Relaxed structures: Fm-3m Li3Sb(110) on Fm-3m NaI(110)

1 cell of Li3Sb(110) on 1 of NaI(110), with [1-10] along [1-10]; the film is strained by −2.2% and −2.2% in the plane and +0.3% along its normal. The learned potential PET-MAD placed the film on the substrate, for up to three pairs of terminations. DFT then relaxed up to 6 Å on each side of the interface, with the rest of the substrate held and the rest of the film rigid, and the same atoms of each slab alone.

The interface (8 I, 30 Li, 8 Na and 10 Sb atoms), relaxed in r2SCAN+rVV10:
56
Lattice="4.512 0 0 0 6.3809 0 0 0 53.76" pbc="T T F"
I 2.258 0.002 7.407
Na 2.253 3.196 7.666
Na 0.004 0.003 9.598
I 4.511 3.192 9.729
I 2.256 0 11.949
Na 2.256 3.19 11.949
Na 0 0 14.205
I 0 3.19 14.205
I 2.256 0 16.461
Na 2.256 3.19 16.461
Na 0.007 0.002 18.667
I 0.01 3.192 18.735
I 2.271 0.003 20.892
Na 2.276 3.193 20.97
Na 0.021 0.001 23.087
I 0.033 3.191 23.308
Li 2.303 3.187 25.464
Sb 2.303 -0.001 25.567
Li 0.048 1.49 25.715
Li 0.048 4.889 25.714
Li 2.311 1.59 27.867
Sb 0.055 3.189 27.898
Li 2.311 4.789 27.866
Li 0.058 6.379 27.999
Li 0.055 1.594 30.219
Li 2.311 3.189 30.219
Li 0.055 4.784 30.219
Sb 2.311 6.379 30.219
Li 2.311 1.594 32.534
Sb 0.055 3.189 32.534
Li 2.311 4.784 32.534
Li 0.055 6.379 32.534
Li 0.055 1.594 34.849
Li 2.311 3.189 34.849
Li 0.055 4.784 34.849
Sb 2.311 6.379 34.849
Li 2.311 1.594 37.163
Sb 0.055 3.189 37.163
Li 2.311 4.784 37.163
Li 0.055 6.379 37.163
Li 0.055 1.594 39.478
Li 2.311 3.189 39.478
Li 0.055 4.784 39.478
Sb 2.311 6.379 39.478
Li 2.311 1.594 41.793
Sb 0.055 3.189 41.793
Li 2.311 4.784 41.793
Li 0.055 6.379 41.793
Li 0.057 1.65 44.062
Li 2.312 3.188 44.093
Li 0.058 4.729 44.06
Sb 2.313 0 44.172
Li 0.061 6.377 46.097
Li 2.317 1.79 46.428
Sb 0.059 3.193 46.375
Li 2.316 4.59 46.433

The strained slab of Fm-3m Li3Sb(110) alone (30 Li and 10 Sb atoms), relaxed in r2SCAN+rVV10:
40
Lattice="4.512 0 0 0 6.3809 0 0 0 34.56" pbc="T T F"
Li 0.078 1.397 6.838
Li 0.079 4.979 6.845
Sb 2.333 0 6.924
Li 2.335 3.184 7.223
Sb 0.076 3.189 9.126
Li 2.335 1.533 9.245
Li 2.334 4.844 9.243
Li 0.082 6.377 9.188
Li 0.068 1.592 11.508
Li 2.324 3.187 11.508
Li 0.068 4.783 11.508
Sb 2.324 6.378 11.508
Li 2.324 1.592 13.823
Sb 0.068 3.187 13.823
Li 2.324 4.783 13.823
Li 0.068 6.378 13.823
Li 0.068 1.592 16.137
Li 2.324 3.187 16.137
Li 0.068 4.783 16.137
Sb 2.324 6.378 16.137
Li 2.324 1.592 18.452
Sb 0.068 3.187 18.452
Li 2.324 4.783 18.452
Li 0.068 6.378 18.452
Li 0.068 1.592 20.767
Li 2.324 3.187 20.767
Li 0.068 4.783 20.767
Sb 2.324 6.378 20.767
Li 2.324 1.592 23.081
Sb 0.068 3.187 23.081
Li 2.324 4.783 23.081
Li 0.068 6.378 23.081
Li 0.071 4.728 25.349
Li 0.071 1.649 25.35
Li 2.325 3.187 25.382
Sb 2.326 6.38 25.461
Li 0.075 6.376 27.386
Li 2.33 1.788 27.716
Sb 0.072 3.191 27.663
Li 2.329 4.588 27.722
